Relaxed surfaces of CaRuO3 (Pnma)

Miller indices refer to the conventional cell with roughly a = 5.5 Å, b = 7.6 Å, c = 5.3 Å. A slab's termination, or an adsorbate's site, needn't be the most stable one. Unless it was free, the lattice is the bulk crystal's, which may come from another functional.

A (010) slab with H added as an adsorbate (4 Ca, 1 H, 12 O and 4 Ru atoms, net moment 3.6 μB), relaxed in RPBE with the first 10 atoms held:
21
Lattice="5.4442 0 0 0 5.6298 0 0 0 21.2398" pbc="T T F"
O 0.395 0.146 6.26
O 2.327 2.961 6.26
Ca 0.091 2.457 6.514
Ca 2.632 5.272 6.514
O 3.804 1.142 7.829
O 4.362 3.957 7.829
Ru 0 0 8.207
Ru 2.722 2.815 8.207
O 1.082 1.673 8.586
O 1.64 4.488 8.586
Ca 2.648 0.285 10.17
O 3.322 2.664 10.154
Ca 0.118 3.135 10.17
O 4.876 5.391 10.178
O 1.246 1.588 11.481
O 1.491 4.384 11.984
Ru 0.012 0.155 12.076
Ru 2.735 2.806 12.063
O 4.028 1.382 12.459
O 4.247 4.138 12.73
H 4.871 3.56 13.203

A (010) slab with OH added as an adsorbate (4 Ca, 1 H, 13 O and 4 Ru atoms, net moment 6.7 μB), relaxed in RPBE with the first 10 atoms held:
22
Lattice="5.4442 0 0 0 5.6298 0 0 0 21.2398" pbc="T T F"
O 4.013 1.454 6.264
O 4.153 4.269 6.264
Ru 5.34 0.135 6.691
Ru 2.827 2.95 6.691
O 1.255 1.603 6.992
O 1.467 4.418 6.992
Ca 2.642 0.324 8.586
O 3.237 2.663 8.586
Ca 0.08 3.139 8.586
O 4.929 5.478 8.586
O 1.601 4.466 10.048
O 1.098 1.67 10.091
Ru 0.047 0.01 10.56
Ru 2.669 2.868 10.599
O 3.8 1.159 10.942
O 4.343 3.975 11.037
O 0.578 0.136 12.354
O 2.149 3.052 12.395
Ca 5.273 2.338 12.56
Ca 2.859 5.418 12.56
O 3.942 1.161 14.075
H 3.453 1.566 14.805

A (101) slab (12 Ca, 36 O and 12 Ru atoms, net moment 22.3 μB), relaxed in r2SCAN with the first 20 atoms held:
60
Lattice="7.6548 0 0 0 7.6983 0 0 0 25.4024" pbc="T T F"
Ca 5.741 5.581 11.356
Ca 5.741 1.853 11.483
O 0.368 6.942 11.631
O 3.459 6.942 11.631
O 4.196 3.862 11.669
O 7.287 3.862 11.669
Ca 1.914 1.252 11.817
Ca 1.914 5.223 11.944
O 1.914 3.153 13.1
O 4.196 1.475 13.188
O 7.287 1.475 13.188
O 5.741 6.789 13.305
Ru 0 3.403 13.573
Ru 3.827 3.403 13.573
Ru 0 7.252 13.573
Ru 3.827 7.252 13.573
O 1.914 0.017 13.841
O 5.741 3.653 14.046
O 0.368 5.331 13.958
O 3.459 5.331 13.958
O 4.158 0.089 7.76
O 7.324 0.089 7.76
Ca 5.741 1.748 7.796
O 0.314 3.28 7.789
O 3.513 3.28 7.789
Ca 5.741 6.106 7.831
Ca 1.914 1.543 8.103
Ca 1.914 5.083 8.064
O 1.914 7.112 9.137
O 4.17 5.465 9.299
O 7.312 5.465 9.299
O 5.741 3.11 9.505
Ru 0.004 3.534 9.712
Ru 3.823 3.534 9.712
Ru 0.029 7.398 9.688
Ru 3.798 7.398 9.688
O 1.914 3.997 10.008
O 0.395 1.621 10.075
O 3.432 1.621 10.075
O 5.741 7.679 10.124
Ca 5.741 1.615 15.253
O 0.403 2.872 15.438
O 3.424 2.872 15.438
Ca 5.741 5.512 15.436
O 4.228 7.611 15.489
O 7.254 7.611 15.489
Ca 1.914 1.197 15.848
Ca 1.914 5.067 15.779
O 4.012 5.165 16.99
O 7.471 5.165 16.99
O 5.741 2.993 17.142
O 1.914 6.962 17.103
Ru 0.017 3.215 17.306
Ru 3.81 3.215 17.306
Ru 3.905 7.163 17.374
Ru 7.577 7.163 17.374
O 1.914 3.553 17.648
O 0.226 1.358 17.726
O 3.602 1.358 17.726
O 5.741 7.201 17.766

A (201) slab (20 Ca, 60 O and 20 Ru atoms, net moment 33.2 μB), relaxed in r2SCAN with the first 35 atoms held:
100
Lattice="7.6548 0 0 0 12.0302 0 0 0 27.1779" pbc="T T F"
O 4.196 0.227 11.559
O 7.287 0.227 11.559
Ca 1.914 8.117 11.643
O 5.741 2.566 11.676
O 4.196 6.74 11.818
O 7.287 6.74 11.818
Ca 5.741 4.777 12.284
O 5.741 10.036 12.433
Ru 0 10.561 12.539
Ru 3.827 10.561 12.539
O 1.914 11.085 12.644
Ca 1.914 4.314 12.793
O 0.368 2.351 13.259
O 3.459 2.351 13.259
Ca 5.741 0.974 13.434
O 1.914 6.526 13.401
O 0.368 8.864 13.518
O 3.459 8.864 13.518
Ru 0 6.914 13.769
Ru 3.827 6.914 13.769
O 4.196 4.963 14.021
O 7.287 4.963 14.021
Ca 1.914 0.823 14.105
O 5.741 7.301 14.137
O 4.196 11.476 14.279
O 7.287 11.476 14.279
Ca 5.741 9.513 14.745
O 5.741 2.742 14.894
Ru 0 3.266 15
Ru 3.827 3.266 15
O 1.914 3.791 15.106
Ca 1.914 9.05 15.254
O 0.368 7.087 15.721
O 3.459 7.087 15.721
O 1.914 11.261 15.862
O 5.741 0.822 7.727
Ca 1.914 6.596 7.984
O 0.243 10.967 7.986
O 3.585 10.967 7.986
Ru 0.003 0.766 8.061
Ru 3.825 0.766 8.061
O 1.914 1.127 8.302
O 0.322 4.88 8.398
O 3.506 4.88 8.398
O 1.914 8.81 8.352
Ca 5.741 3.642 8.51
Ru 0.054 9.314 8.828
Ru 3.773 9.314 8.828
O 4.135 7.437 9.078
O 7.348 7.437 9.078
Ca 1.914 3.321 9.183
O 5.741 9.706 9.239
O 4.141 2.177 9.35
O 7.341 2.177 9.35
O 5.741 5.253 10.022
Ca 5.741 11.771 10
Ru 3.83 5.773 10.073
Ru 7.652 5.773 10.073
O 1.914 6.293 10.219
Ca 1.914 11.61 10.32
O 0.455 9.685 10.723
O 3.372 9.685 10.723
O 1.914 1.808 11.028
Ca 5.741 8.221 10.956
O 0.368 4.136 11.119
O 3.459 4.136 11.119
Ru 3.833 2.205 11.321
Ru 7.649 2.205 11.321
Ca 5.741 5.765 15.848
O 0.388 1.583 16.039
O 3.44 1.583 16.039
Ru 0.025 11.665 16.268
Ru 3.802 11.665 16.268
O 4.185 9.704 16.441
O 7.298 9.704 16.441
O 5.741 0.005 16.643
Ca 1.914 5.602 16.591
O 4.236 4.273 16.684
O 7.246 4.273 16.684
Ca 5.741 2.178 17.308
O 5.741 7.542 17.293
Ru 0 8.016 17.477
Ru 3.827 8.016 17.477
O 1.914 8.472 17.517
Ca 1.914 1.696 17.943
O 0.385 11.746 18.124
O 3.442 11.746 18.124
O 1.914 4.045 18.321
Ca 5.741 10.423 18.309
O 0.228 6.325 18.476
O 3.599 6.325 18.476
Ru 3.87 4.328 18.566
Ru 7.612 4.328 18.566
O 4.02 2.54 18.891
O 7.462 2.54 18.891
Ca 1.914 10.193 18.868
O 5.741 4.741 19.086
O 4.16 8.919 19.13
O 7.322 8.919 19.13
Ca 5.741 7.016 19.47

A (010) slab (8 Ca, 24 O and 8 Ru atoms, net moment 16 μB), relaxed in r2SCAN with the first 14 atoms held:
40
Lattice="5.3373 0 0 0 5.5477 0 0 0 28.7842" pbc="T T F"
Ru 0 0 11.706
Ru 2.669 2.774 11.706
O 3.723 1.122 12.074
O 4.283 3.896 12.074
O 0.514 0.148 13.619
Ca 5.25 2.441 13.619
O 2.155 2.922 13.619
Ca 2.756 5.215 13.619
O 3.723 1.122 15.165
O 4.283 3.896 15.165
Ru 0 0 15.533
Ru 2.669 2.774 15.533
O 1.054 1.651 15.901
O 1.615 4.425 15.901
O 3.802 1.228 7.583
O 4.204 4.001 7.583
Ru 5.261 0.062 7.957
Ru 2.745 2.836 7.957
O 1.158 1.612 8.232
O 1.511 4.385 8.232
Ca 2.543 0.311 9.711
Ca 0.125 3.085 9.711
O 3.246 2.596 9.817
O 4.76 5.37 9.817
O 1.059 1.65 11.32
O 1.61 4.424 11.32
Ca 2.584 0.337 17.426
Ca 0.085 3.111 17.426
O 3.153 2.64 17.456
O 4.853 5.414 17.456
O 1.021 1.689 19.028
O 1.648 4.463 19.028
Ru 2.682 2.769 19.386
Ru 5.324 5.543 19.386
O 3.71 1.111 19.752
O 4.296 3.885 19.752
Ca 0.076 2.421 21.065
Ca 2.593 5.195 21.065
O 0.387 0.141 21.297
O 2.282 2.915 21.297

A (102) slab (20 Ca, 60 O and 20 Ru atoms, net moment 36 μB), relaxed in r2SCAN:
100
Lattice="7.6548 0 0 0 12.3124 0 0 0 27.1745" pbc="T T F"
O 5.16 1.468 6.937
Ca 5.755 9.031 7.791
Ru 4.111 2.433 7.918
O 7.389 10.611 8.311
O 5.735 5.765 8.397
O 4.217 10.663 8.351
O 3.565 4.094 8.493
Ca 5.941 0.011 8.634
O 0.217 4.176 8.629
Ru 0.011 5.968 8.898
Ru 3.833 5.995 8.873
Ca 1.901 11.795 8.909
O 4.235 7.94 9.031
O 7.258 7.951 9.028
O 1.925 6.334 9.064
O 3.318 1.318 9.221
O 0.323 1.164 9.313
O 1.935 9.549 9.514
Ca 1.728 3.103 9.922
Ca 5.832 3.838 9.872
Ru 3.808 9.663 9.949
Ru 0.058 9.635 9.959
O 5.759 9.765 10.456
O 4.254 5.718 10.748
O 5.733 0.629 10.793
O 7.307 5.79 10.792
O 3.42 11.374 10.929
Ca 5.736 7.477 10.969
O 0.376 11.329 11
Ru 0.021 0.953 11.177
Ru 3.805 0.986 11.184
Ca 1.926 6.909 11.345
O 4.21 2.924 11.36
O 7.304 2.914 11.384
O 1.898 1.355 11.596
O 3.476 8.618 11.65
O 0.368 8.618 11.654
O 1.916 4.556 11.785
Ru 3.818 4.61 12.345
Ca 5.764 11.118 12.314
Ru 0.025 4.628 12.388
Ca 1.935 10.472 12.485
O 5.754 4.703 12.857
O 4.204 0.677 13.142
O 7.292 0.655 13.154
O 5.751 7.94 13.21
Ca 5.747 2.388 13.336
O 3.459 6.342 13.319
O 0.383 6.342 13.377
Ru 0.008 8.288 13.591
Ru 3.835 8.28 13.584
Ca 1.919 1.867 13.839
O 4.21 10.225 13.797
O 7.287 10.226 13.855
O 0.376 3.579 14.033
O 3.464 3.601 14.021
O 1.923 8.628 13.965
O 1.926 11.865 14.318
Ca 5.763 6.095 14.69
Ru 3.852 11.939 14.787
Ru 7.645 11.958 14.83
Ca 1.937 5.45 14.861
O 5.743 12.012 15.389
O 4.195 7.95 15.52
O 7.303 7.95 15.525
O 5.726 2.901 15.579
O 0.383 1.331 15.814
O 3.477 1.341 15.79
Ca 5.753 9.658 15.829
Ru 3.849 3.302 15.997
Ru 7.632 3.27 15.99
O 4.203 5.238 16.175
O 7.247 5.194 16.245
Ca 1.908 9.091 16.205
O 1.906 3.627 16.382
O 3.48 10.778 16.383
O 0.426 10.85 16.426
O 1.931 6.803 16.719
Ru 3.885 6.933 17.216
Ru 7.635 6.905 17.226
Ca 2.005 0.417 17.302
Ca 5.556 1.153 17.253
O 5.762 7.019 17.661
O 4.151 3.091 17.861
O 7.145 2.937 17.954
O 0.408 8.628 18.144
O 3.43 8.617 18.147
O 5.753 10.234 18.11
Ca 5.729 4.773 18.265
Ru 0.005 10.572 18.301
Ru 3.839 10.6 18.276
O 4.044 0.079 18.546
Ca 2.113 4.244 18.54
O 7.392 0.161 18.682
O 0.39 5.905 18.823
O 1.908 10.803 18.778
O 3.561 5.957 18.864
Ru 0.283 1.822 19.257
Ca 1.928 7.537 19.384
O 1.332 2.787 20.238

A (112) slab (20 Ca, 60 O and 20 Ru atoms, net moment 34 μB), relaxed in r2SCAN with the first 36 atoms held:
100
Lattice="9.4537 0 0 -2.9426 10.4499 0 0 0 26.093" pbc="T T F"
O 1.619 10.439 10.994
Ru 4.727 4.089 11.064
O 4.892 8.189 11.135
Ru 3.256 9.314 11.064
O 6.19 2.758 11.257
O 1.832 0.37 11.396
O 5.994 5.591 11.398
Ca 0.273 8.535 11.425
Ca 1.354 2.847 11.7
O 0.671 6.249 11.659
O 7.155 0.284 12.099
Ru 7.826 2.158 12.212
Ru 6.355 7.383 12.212
O -0.957 4.032 12.324
Ca 4.844 1.469 12.723
O 2.585 8.517 12.764
O 4.366 3.947 13.027
Ca 2.982 6.231 12.998
O 6.715 9.175 13.025
O 0.009 1.558 13.166
O -1.636 6.577 13.288
Ru 1.471 0.227 13.359
O 1.636 4.327 13.429
Ru 0 5.452 13.359
O -0.009 9.346 13.551
O 2.739 1.729 13.692
Ca 6.472 4.673 13.719
O 5.087 6.958 13.69
O 6.869 2.387 13.953
Ca 4.61 9.435 13.994
O 0.957 6.872 14.393
Ru 3.099 3.521 14.506
Ru 1.628 8.746 14.506
O 5.241 0.17 14.619
Ca -1.354 8.057 15.017
O -0.671 4.655 15.058
O 4.032 8.507 7.449
O 8.281 1.215 7.718
Ru 5.168 9.837 7.941
O -2.591 9.276 8.062
Ru 6.67 4.907 8.155
O 6.631 6.701 8.23
Ca 1.952 9.265 8.215
O 7.841 3.563 8.291
O 2.58 5.71 8.265
O 4.312 1.152 8.413
Ca 2.991 3.464 8.556
O 1.613 1.574 8.823
Ru -0.084 2.524 8.792
Ru -1.46 7.994 8.828
O 5.122 4.213 9.045
O -0.034 6.618 8.972
Ca 6.304 1.921 9.163
O -0.083 9.385 9.172
Ca 4.387 6.823 9.27
O 3.856 10.187 9.374
O 0.914 4.083 9.765
Ru 1.586 5.957 9.818
Ru 3.091 0.758 9.85
O 2.325 7.881 9.98
O 8.792 1.835 10.508
Ca -1.274 5.357 10.542
O 3.451 2.57 10.692
O 3.248 5.406 10.846
O -1.82 7.848 10.756
Ca 6.287 10.052 10.785
O 1.157 0.059 15.346
Ca -0.339 2.379 15.274
O 3.418 5.316 15.325
O 3.253 8.152 15.446
O 4.552 2.727 15.623
O 7.872 0.463 15.733
Ru 6.169 1.57 15.67
Ru 4.712 6.811 15.66
O 6.151 5.497 15.839
O 1.755 3.084 15.928
O 6.04 8.275 16.008
Ca 3.257 0.842 16.201
Ca 1.297 5.564 16.328
O 0.674 9.025 16.267
O 7.115 3.002 16.727
Ru 6.402 10.112 16.849
Ru 7.765 4.872 16.894
O -0.846 6.718 16.914
O 5.633 0.781 17.319
Ca 4.647 4.316 17.394
O 4.278 6.767 17.512
O 0.215 1.466 17.605
Ca 3.107 8.954 17.56
Ru 1.565 2.993 17.82
O -0.113 4.195 17.75
Ru -0.061 8.195 17.906
O -1.654 9.201 17.977
O 2.489 4.558 18.12
O 2.981 1.936 18.193
Ca 6.279 7.438 18.23
O 5.145 9.691 18.28
Ca 7.576 1.515 18.357
O 6.707 5.155 18.409
O 1.326 8.237 18.949

A (012) slab (20 Ca, 60 O and 20 Ru atoms, net moment 36 μB), relaxed in r2SCAN:
100
Lattice="5.5477 0 0 0 16.2133 0 0 0 28.1078" pbc="T T F"
O 0.199 6.529 6.989
O 4.496 15.605 7.575
Ca 5.356 13.368 8.063
O 1.196 11.55 8.367
Ru 0.12 7.305 8.462
O 5.137 9.15 8.607
Ru 3.016 15.491 8.639
O 4.43 2.888 8.714
Ca 2.787 9.624 8.705
O 4.016 11.585 8.752
Ca 0.098 0.984 8.909
O 2.374 1.008 8.956
O 1.249 14.678 9.3
O 1.784 7.515 9.44
Ru 5.527 10.821 9.645
Ru 2.851 2.822 9.665
O 2.816 4.751 9.78
O 3.94 14.28 9.778
O 4.603 6.841 10.018
Ca 2.465 12.582 10.194
Ca 5.228 4.549 10.299
O 1.654 10.124 10.575
O 1.084 2.718 10.669
Ru 2.785 6.394 10.814
O 0.219 12.457 10.768
Ru 0.03 14.45 10.918
O 5.34 0.219 11.021
O 4.43 10.003 11.118
O 3.761 2.431 11.36
Ca 0.338 8.204 11.498
Ca 3.084 0.071 11.715
O 1.117 5.7 11.739
O 2.686 7.979 12
O 1.673 14.495 12.043
Ru 5.518 1.864 12.124
O 3.898 5.421 12.247
Ru 2.792 9.934 12.186
O 2.929 11.931 12.345
O 4.42 14.286 12.529
Ca 2.416 3.725 12.757
Ca 5.226 11.727 12.868
O 1.614 1.174 13.071
O 0.119 3.507 13.22
O 1.124 9.927 13.293
Ru 5.525 5.473 13.375
Ru 2.774 13.585 13.413
O 4.402 0.973 13.596
O 5.394 7.436 13.584
O 3.897 9.771 13.835
Ca 0.317 15.429 13.975
Ca 3.091 7.234 14.133
O 1.123 12.892 14.273
O 1.629 5.476 14.512
O 2.62 15.227 14.523
Ru 2.751 0.977 14.732
Ru 0.001 9.078 14.695
O 3.898 12.736 14.815
O 2.893 2.943 14.888
O 4.388 5.276 15.037
Ca 2.452 10.936 15.24
Ca 5.19 2.725 15.351
O 1.646 8.377 15.579
O 0.155 10.732 15.763
O 1.124 1.028 15.861
Ru 0.018 12.729 15.922
Ru 2.744 4.586 15.983
O 4.446 8.168 16.065
O 5.46 14.684 16.108
O 3.891 0.75 16.369
Ca 0.31 6.379 16.393
Ca 3.112 14.459 16.61
O 0.987 4.019 16.748
O 1.656 12.66 16.99
O 2.566 6.231 17.087
Ru 2.804 8.213 17.19
Ru 0.012 0.056 17.293
O 2.993 10.206 17.34
O 3.858 3.732 17.439
O 4.428 12.539 17.533
Ca 2.454 1.901 17.808
Ca 5.239 10.081 17.914
O 1.829 15.822 18.09
O 0.042 1.699 18.327
O 1.167 8.383 18.33
Ru 0.077 3.627 18.443
Ru 2.753 11.842 18.463
O 4.557 15.148 18.668
O 4.023 7.985 18.808
O 5.148 5.442 19.152
Ca 2.872 5.465 19.198
O 1.656 3.562 19.393
O 1.242 11.078 19.356
Ca 0.013 13.039 19.403
Ru 0.242 7.172 19.469
O 2.363 13.513 19.501
Ru 2.894 15.358 19.646
O 3.97 11.113 19.741
Ca 2.582 9.295 20.045
O 1.723 7.058 20.533
O 2.973 16.134 21.119

A (001) slab (8 Ca, 24 O and 8 Ru atoms, net moment 16 μB), relaxed in r2SCAN:
40
Lattice="5.5477 0 0 0 7.6548 0 0 0 25.1342" pbc="T T F"
O 4.485 0.197 7.665
O 4.485 3.63 7.665
O 2.877 5.741 8.131
Ca 0.226 1.914 8.537
Ca 5.346 5.741 8.455
Ru 2.937 3.856 8.632
Ru 2.937 7.627 8.632
O 2.58 1.914 8.887
O 1.117 4.145 9.538
O 1.117 7.337 9.538
O 3.824 4.185 10.318
O 3.824 7.298 10.318
O 5.342 1.914 10.73
Ru 5.534 0 11.225
Ru 5.534 3.827 11.225
Ca 2.377 5.741 11.19
Ca 3.048 1.914 11.292
O 0.123 5.741 11.695
O 1.657 0.365 12.246
O 1.657 3.463 12.246
O 4.431 0.365 12.888
O 4.431 3.463 12.888
O 2.897 5.741 13.439
Ca 0.274 1.914 13.842
Ru 2.76 0 13.909
Ru 2.76 3.827 13.909
Ca 5.151 5.741 13.944
O 2.568 1.914 14.404
O 1.05 4.185 14.816
O 1.05 7.298 14.816
O 3.89 4.145 15.596
O 3.89 7.337 15.596
O 5.354 1.914 16.247
Ru 0.164 3.856 16.502
Ru 0.164 7.627 16.502
Ca 2.999 1.914 16.597
Ca 2.573 5.741 16.68
O 0.103 5.741 17.003
O 1.712 0.197 17.469
O 1.712 3.63 17.469

A (211) slab (20 Ca, 60 O and 20 Ru atoms, net moment 34 μB), relaxed in r2SCAN with the first 37 atoms held:
100
Lattice="9.3318 0 0 3.2265 10.3658 0 0 0 26.8215" pbc="T T F"
O 6.704 10.1 11.243
O 8.514 2.247 11.332
O 5.141 7.818 11.578
Ca 7.799 0.052 11.663
Ru 4.753 1.094 11.93
Ru 6.366 6.277 11.93
Ca 1.707 2.136 12.196
O 7.592 4.735 12.282
O 4.218 10.306 12.528
O 6.029 2.454 12.617
O 2.926 4.452 12.729
Ca 3.32 6.963 12.758
O 7.642 7.478 12.866
O 8.884 10.023 12.975
Ru 7.892 2.943 13.101
Ru 9.506 8.126 13.101
O 10.127 6.229 13.228
O 11.369 8.773 13.337
Ca 6.359 9.289 13.445
O 3.527 1.434 13.474
O 9.756 3.432 13.586
O 5.461 5.945 13.675
O 8.193 1.151 13.921
Ca 4.746 3.751 14.007
Ru 1.7 4.792 14.273
Ru 3.313 9.975 14.273
Ca 7.986 5.834 14.539
O 4.539 8.434 14.625
O 7.271 3.639 14.871
O 2.976 6.152 14.96
Ca 6.373 0.295 15.101
O 9.205 8.15 15.072
O 1.363 0.811 15.209
O 2.605 3.356 15.318
Ru 3.227 1.459 15.445
Ru 4.84 6.641 15.445
O 7.074 9.927 15.571
O 6.479 6.018 7.431
O 1.187 2.917 7.938
Ca 1.774 5.147 7.872
O 4.572 0.19 8.119
O 2.796 7.361 8.096
Ca 3.298 9.772 8.193
O 5.693 2.535 8.345
Ru 6.276 0.816 8.539
O 10.172 9.239 8.537
O 8.232 1.323 8.577
Ru 7.714 5.76 8.577
Ca 3.323 2.054 8.683
O 3.577 4.458 8.877
O 9.603 6.414 8.876
O 5.382 8.886 9.044
Ca 4.706 6.66 9.191
O 8.27 4.09 9.306
Ru 9.49 2.555 9.466
Ru 10.949 7.772 9.566
Ca 7.88 8.886 9.679
O 1.368 1.007 9.845
O 7.307 6.681 10.211
O 2.949 9.077 10.301
O 6.039 0.742 10.415
Ca 6.388 3.283 10.427
O 1.375 3.774 10.526
O 2.507 6.3 10.658
Ru 4.858 9.571 10.734
Ru 3.231 4.438 10.755
O 3.876 2.548 10.869
O 5.108 5.124 10.948
O 9.75 8.139 11.114
Ca 9.454 5.584 11.151
O 5.087 2.125 15.695
Ca 9.359 2.634 15.75
O 9.747 5.079 15.79
O 6.7 7.151 15.954
O 11.708 9.593 15.969
Ca 10.976 7.438 16.236
O 5.173 4.895 16.39
Ru 7.987 8.493 16.661
Ru 6.414 3.257 16.761
Ca 5.017 9.507 16.825
O 7.591 1.712 16.943
O 4.263 7.429 17.231
O 9.277 9.853 17.3
O 2.862 1.504 17.447
Ca 3.42 3.914 17.398
O 7.633 4.512 17.651
Ru 9.504 5.208 17.739
O 8.837 7.035 17.652
O 2.142 5.804 17.811
Ru 11.206 10.217 17.757
Ca 6.361 6.425 18.14
O 6.836 8.906 18.144
O 5.359 2.897 18.275
O 10.31 3.588 18.338
O 0.39 0.256 18.483
Ca 4.658 0.71 18.466
Ru 1.263 1.827 18.469
O 11.429 8.503 18.63
Ru 3.175 7.03 18.815
O 4.545 6.434 19.744

A (111) slab (12 Ca, 36 O and 12 Ru atoms, net moment 22 μB), relaxed in r2SCAN with the first 23 atoms held:
60
Lattice="7.6983 0 0 3.7004 8.5668 0 0 0 25.8015" pbc="T T F"
O 8.158 6.314 10.947
O 2.07 1.191 10.977
O 8.31 3.523 11.418
Ca 6.149 7.611 11.807
Ca 9.876 7.555 11.92
O 5.926 4.957 12.007
O 3.748 3.191 12.08
O 4.457 0.509 12.335
Ru 3.998 5.113 12.517
Ru 7.847 5.113 12.517
O 7.537 1.15 12.698
O 9.768 5.269 13.026
O 4.248 7.035 12.953
Ca 5.818 2.671 13.113
Ca 1.847 2.615 13.226
O 7.384 6.703 13.615
O 2.226 0.468 14.056
O 7.537 3.912 14.086
Ru 3.998 8.533 14.235
Ru 7.847 8.533 14.235
O 4.457 4.587 14.384
O 9.768 8.031 14.414
O 4.61 1.796 14.855
O 4.009 8.106 7.645
Ca 6.257 0.886 8.478
Ca 2.087 0.698 8.642
O 7.337 5.019 8.597
O 9.601 6.53 8.551
O 8.145 2.212 8.964
Ru 7.724 6.726 9.133
Ru 3.754 6.939 9.068
O 3.61 2.83 9.227
O 4.254 0.186 9.317
Ca 9.425 4.229 9.532
O 5.752 7.068 9.58
Ca 5.494 4.393 9.838
O 10.985 8.446 10.225
O 5.929 2.231 10.54
O 3.531 5.581 10.577
Ru 3.999 1.728 10.743
Ru 7.863 1.709 10.808
Ca 6.121 5.692 15.316
Ca 10.158 5.78 15.277
O 7.782 1.464 15.525
O 2.249 3.23 15.48
O 4.493 7.257 15.647
Ru 7.968 3.394 15.938
Ru 4.164 3.335 16.069
O 7.589 8.129 16.16
O 6.078 3.432 16.458
Ca 2.137 0.956 16.618
Ca 5.917 0.899 16.778
O 8.271 4.917 16.972
O 3.835 4.994 17.013
O 9.824 7.162 17.278
O 3.929 2.121 17.433
Ru 7.93 6.676 17.373
Ru 4.162 6.945 17.525
O 6.07 6.609 17.768
O 0.481 0.125 18.036

A (201) slab (20 Ca, 60 O and 20 Ru atoms, net moment 36 μB), relaxed in r2SCAN:
100
Lattice="7.6548 0 0 0 12.0302 0 0 0 27.3265" pbc="T T F"
O 2.334 2.107 7.033
Ru 3.358 1.003 7.857
Ca 1.87 6.763 7.928
O 0.268 4.946 8.283
O 3.473 4.934 8.303
O 1.906 9.04 8.309
O 3.687 11.317 8.35
Ca 5.785 3.682 8.457
O 0.27 11.272 8.57
Ru 3.802 9.417 8.818
O 4.079 7.516 8.949
Ru 0.058 9.478 8.868
Ca 1.789 3.391 8.995
O 7.379 7.5 8.972
O 5.75 9.804 9.081
O 4.321 1.988 9.175
O 7.261 2.13 9.323
Ca 5.944 0.094 9.539
O 5.723 5.321 9.931
Ru 3.804 5.8 9.959
Ru 7.63 5.821 9.972
O 1.892 6.315 10.123
Ca 1.893 11.643 10.211
O 3.382 9.612 10.7
O 1.926 1.84 10.776
Ca 5.739 8.235 10.845
O 0.392 9.551 10.758
O 3.459 4.137 10.971
O 0.34 4.158 11.012
Ru 3.837 2.173 11.176
Ru 7.636 2.205 11.179
O 4.216 0.198 11.308
O 7.308 0.238 11.401
O 5.729 2.565 11.588
Ca 1.925 8.077 11.595
O 7.293 6.749 11.715
O 4.169 6.755 11.705
Ca 5.737 4.765 12.21
O 5.742 10.053 12.296
Ru 3.847 10.587 12.394
Ru 7.651 10.588 12.445
O 1.928 11.112 12.507
Ca 1.921 4.303 12.701
O 3.475 2.295 13.158
O 0.371 2.354 13.169
Ca 5.727 0.977 13.308
O 1.907 6.519 13.335
O 0.347 8.868 13.431
O 3.465 8.86 13.398
Ru 3.821 6.916 13.662
Ru 7.648 6.911 13.665
O 4.175 4.959 13.896
O 7.293 4.967 13.928
Ca 1.9 0.82 14.018
O 5.734 7.308 13.991
O 4.198 11.473 14.158
O 7.302 11.533 14.169
Ca 5.749 9.524 14.625
O 5.755 2.715 14.819
Ru 0.02 3.24 14.932
Ru 3.824 3.239 14.881
O 1.915 3.774 15.03
Ca 1.909 9.062 15.116
O 0.342 7.072 15.622
O 3.466 7.078 15.612
Ca 5.753 5.75 15.731
O 1.902 11.262 15.739
O 3.481 1.559 15.925
O 0.388 1.599 16.018
Ru 3.808 11.622 16.147
Ru 0.009 11.654 16.15
O 4.167 9.669 16.315
O 7.286 9.69 16.356
Ca 1.911 5.592 16.482
O 7.209 4.215 16.626
O 4.22 4.276 16.569
O 5.754 11.987 16.551
Ca 5.72 2.184 17.116
O 5.72 7.513 17.204
Ru 3.803 8.006 17.354
Ru 7.631 8.027 17.368
O 1.895 8.506 17.395
Ca 2.117 1.703 17.788
O 3.434 11.697 18.003
O 1.923 4.023 18.246
O 0.494 11.839 18.152
Ca 5.616 10.437 18.332
O 0.251 6.311 18.378
O 3.552 6.327 18.354
Ru 3.886 4.35 18.458
Ru 7.629 4.41 18.509
O 4.097 2.555 18.756
Ca 1.957 10.145 18.869
O 7.515 2.51 18.976
O 5.733 4.787 19.018
O 4.096 8.881 19.044
O 7.301 8.893 19.023
Ca 5.697 7.064 19.399
Ru 7.185 0.794 19.47
O 6.161 11.72 20.293
